Relaxed structures: Ima2 Ba2In2O5(100) on R-3 Ba2BiSbO6(01-12)

1 cell of Ba2In2O5(100) on 1 of Ba2BiSbO6(01-12), with [001] along [01-1-1]; the film is strained by +0.9% and −0.7% in the plane and +0.2% along its normal. The learned potential PET-MAD placed the film on the substrate, for up to three pairs of terminations. DFT then relaxed up to 6 Å on each side of the interface, with the rest of the substrate held and the rest of the film rigid, and the same atoms of each slab alone.

The interface (22 Ba, 5 Bi, 12 In, 60 O and 5 Sb atoms), relaxed in r2SCAN+rVV10:
104
Lattice="6.0145 0 0 0 6.0659 0 0 0 60.48" pbc="T T F"
O 2.839 2.668 6.817
Ba 2.831 0.134 6.991
Sb 2.83 3.022 8.698
O 1.449 4.496 8.673
O 4.176 4.534 8.676
Bi 5.836 6.042 8.718
O 1.477 1.519 9.024
O 4.206 1.537 9.024
Ba 5.83 3.008 10.708
O 2.843 3.269 10.692
Ba 2.814 6.026 10.838
O 5.852 5.77 10.858
O 4.312 1.25 12.723
O 1.102 1.538 12.694
Sb 5.859 0 12.911
Bi 2.852 3.033 12.911
O 4.602 4.528 13.128
O 1.392 4.816 13.099
O 5.863 0.288 14.888
Ba 2.887 0 15.04
Ba 5.876 3.033 15.053
O 2.9 2.745 15.205
O 1.357 4.283 16.994
O 4.161 4.571 16.965
Bi 5.911 0 17.182
Sb 2.904 3.033 17.182
O 1.647 1.495 17.399
O 4.451 1.783 17.37
O 2.907 3.321 19.159
Ba 2.92 0 19.324
Ba 5.946 3.033 19.311
O 5.959 5.778 19.476
O 1.205 1.538 21.236
O 4.415 1.25 21.265
Sb 5.963 0 21.453
Bi 2.955 3.033 21.453
O 1.496 4.816 21.641
O 4.706 4.528 21.67
O 5.94 0.281 23.404
Ba 2.976 0.022 23.553
Ba 5.975 3.023 23.586
O 3.3 2.787 23.86
O 1.399 4.349 25.35
O 4.132 4.789 25.595
O 1.945 1.462 25.769
Sb 3.016 3.14 25.811
Bi 0.036 6.051 25.788
O 4.765 2.269 26.502
O 2.396 3.362 27.702
Ba 3.082 0.063 27.766
In 0.212 3.286 27.807
O 0.016 5.385 27.859
O 5.947 2.754 29.756
O 3.039 0.215 30.115
Ba 0.046 0.083 30.449
Ba 3.075 3.004 30.423
O 1.56 4.525 32.138
O 4.586 4.572 32.143
In 3.05 0.025 32.242
In 0.044 3.057 32.306
O 4.574 1.546 32.377
O 1.541 1.567 32.366
Ba 3.081 3.135 34.078
Ba 0.071 6.022 34.081
O 5.922 3.36 34.541
O 2.918 5.796 34.543
In 3.237 0.399 36.442
O 5.295 0.816 36.442
O 2.289 2.276 36.442
In 0.231 2.692 36.442
O 5.924 3.363 38.341
O 2.915 5.794 38.342
Ba 3.081 3.138 38.804
Ba 0.071 6.018 38.804
O 4.573 1.522 40.498
O 1.568 1.569 40.498
In 3.05 0.029 40.623
In 0.043 3.061 40.624
O 1.566 4.555 40.748
O 4.574 4.602 40.75
Ba 0.074 0.102 42.442
Ba 3.079 2.989 42.444
O 2.915 0.327 42.904
O 5.925 2.763 42.906
In 0.23 3.432 44.806
O 2.288 3.849 44.805
O 5.296 5.309 44.806
In 3.238 5.725 44.805
O 2.917 0.33 46.704
O 5.923 2.761 46.705
Ba 0.074 0.105 47.167
Ba 3.078 2.985 47.167
O 1.538 4.557 48.811
In 0.045 3.071 48.891
O 4.573 4.576 48.871
In 3.059 0.06 49.07
O 1.56 1.623 49.098
O 4.591 1.575 49.144
Ba 3.051 3.248 50.786
Ba 0.146 6.022 50.948
O 2.892 5.798 51.124
O 0.088 3.393 51.411
In 0.051 2.543 53.189
O 0.007 0.705 53.653

The strained slab of Ima2 Ba2In2O5(100) alone (12 Ba, 12 In and 30 O atoms), relaxed in r2SCAN+rVV10:
54
Lattice="6.0145 0 0 0 6.0659 0 0 0 40.32" pbc="T T F"
O 0.021 5.452 6.969
In 0.055 3.713 7.637
O 0.085 2.686 9.264
O 2.892 0.31 9.653
Ba 0.17 0.123 9.887
Ba 3.069 2.848 9.982
O 4.62 4.542 11.619
O 1.583 4.481 11.674
In 3.078 6.044 11.707
O 4.598 1.538 11.876
O 1.549 1.555 11.943
In 0.063 3.05 11.921
Ba 3.098 3.125 13.617
Ba 0.088 6.012 13.619
O 5.939 3.35 14.079
O 2.935 5.786 14.081
In 3.254 0.389 15.98
O 5.312 0.806 15.98
O 2.306 2.266 15.98
In 0.247 2.682 15.98
O 5.941 3.353 17.879
O 2.932 5.785 17.88
Ba 3.098 3.128 18.342
Ba 0.088 6.009 18.342
O 4.59 1.512 20.036
O 1.585 1.56 20.036
In 3.067 0.019 20.161
In 0.06 3.051 20.162
O 1.583 4.546 20.286
O 4.591 4.592 20.288
Ba 0.091 0.092 21.98
Ba 3.095 2.979 21.982
O 2.932 0.317 22.442
O 5.942 2.753 22.444
In 0.247 3.422 24.344
O 2.305 3.839 24.343
O 5.313 5.299 24.344
In 3.255 5.715 24.343
O 2.934 0.32 26.242
O 5.939 2.752 26.244
Ba 0.091 0.095 26.705
Ba 3.095 2.976 26.705
O 1.554 4.548 28.349
In 0.062 3.061 28.429
O 4.59 4.566 28.41
In 3.076 0.051 28.609
O 1.577 1.613 28.636
O 4.608 1.566 28.682
Ba 3.068 3.238 30.324
Ba 0.163 6.013 30.486
O 2.909 5.788 30.662
O 0.105 3.383 30.949
In 0.068 2.534 32.727
O 0.024 0.696 33.191

The interface (22 Ba, 5 Bi, 12 In, 60 O and 5 Sb atoms), relaxed in r2SCAN+rVV10:
104
Lattice="6.0145 0 0 0 6.0659 0 0 0 60.48" pbc="T T F"
O 3.022 2.835 6.793
Ba 5.654 2.922 6.974
O 1.27 4.339 8.607
Sb 2.796 3.008 8.686
O 4.297 4.401 8.747
Bi 5.813 6.025 8.7
O 1.352 1.627 8.943
O 4.296 1.657 9.05
O 2.744 3.295 10.673
Ba 2.797 6.058 10.713
Ba 5.823 3.034 10.812
O 5.887 5.795 10.842
O 4.312 1.25 12.706
O 1.102 1.538 12.677
Sb 5.859 0 12.894
Bi 2.852 3.033 12.894
O 4.602 4.528 13.111
O 1.392 4.816 13.082
O 5.863 0.288 14.872
Ba 2.887 0 15.023
Ba 5.876 3.033 15.036
O 2.9 2.745 15.188
O 4.161 4.571 16.948
O 1.357 4.283 16.977
Bi 5.911 0 17.165
Sb 2.904 3.033 17.165
O 1.647 1.495 17.382
O 4.451 1.783 17.353
O 2.907 3.321 19.142
Ba 2.92 0 19.307
Ba 5.946 3.033 19.294
O 5.959 5.778 19.459
O 4.415 1.25 21.248
O 1.205 1.538 21.219
Sb 5.963 0 21.436
Bi 2.955 3.033 21.436
O 1.496 4.816 21.624
O 4.706 4.528 21.653
O 5.995 0.266 23.408
Ba 6.008 3.06 23.53
Ba 2.967 6.062 23.586
O 2.804 2.699 23.764
O 4.302 4.541 25.399
O 4.698 1.836 25.575
Sb 3.063 3.012 25.715
O 1.458 4.114 25.688
Bi 5.923 0.023 25.774
O 2.05 1.248 26.188
O 3.298 2.994 27.724
Ba 5.996 3.197 27.72
O 5.218 0.156 27.885
In 3.234 0.8 27.913
O 2.667 0.43 29.817
O 0.051 3.262 30.107
Ba 5.993 0.357 30.465
Ba 2.917 3.439 30.45
In 5.955 3.388 32.245
O 1.44 4.948 32.222
O 4.416 4.915 32.157
In 2.94 0.374 32.335
O 4.42 1.882 32.321
O 1.455 1.868 32.418
Ba 5.921 0.288 34.102
Ba 2.916 3.467 34.105
O 3.08 0.062 34.565
O 0.07 3.692 34.567
In 2.757 0.73 36.466
O 0.699 1.147 36.466
O 3.707 2.606 36.466
In 5.765 3.023 36.466
O 3.078 0.059 38.365
O 0.072 3.694 38.366
Ba 5.921 0.284 38.828
Ba 2.917 3.47 38.828
O 1.419 1.853 40.522
O 4.429 1.9 40.522
In 2.945 0.361 40.648
In 5.952 3.393 40.647
O 1.421 4.933 40.772
O 4.428 4.886 40.774
Ba 5.923 0.433 42.468
Ba 2.914 3.321 42.466
O 3.077 0.659 42.93
O 0.073 3.095 42.928
In 5.764 3.763 44.829
O 3.706 4.179 44.83
O 0.7 5.639 44.829
In 2.758 6.056 44.83
O 3.08 0.661 46.73
O 0.071 3.092 46.728
Ba 5.924 0.437 47.191
Ba 2.913 3.317 47.191
O 1.45 4.931 48.835
In 2.942 0.352 48.915
O 4.429 4.912 48.895
O 1.427 1.799 49.122
In 5.943 3.362 49.094
O 4.411 1.847 49.168
Ba 5.951 0.174 50.809
Ba 2.842 3.466 50.972
O 0.096 3.69 51.148
O 2.9 0.03 51.435
In 2.937 0.878 53.213
O 2.981 2.717 53.677
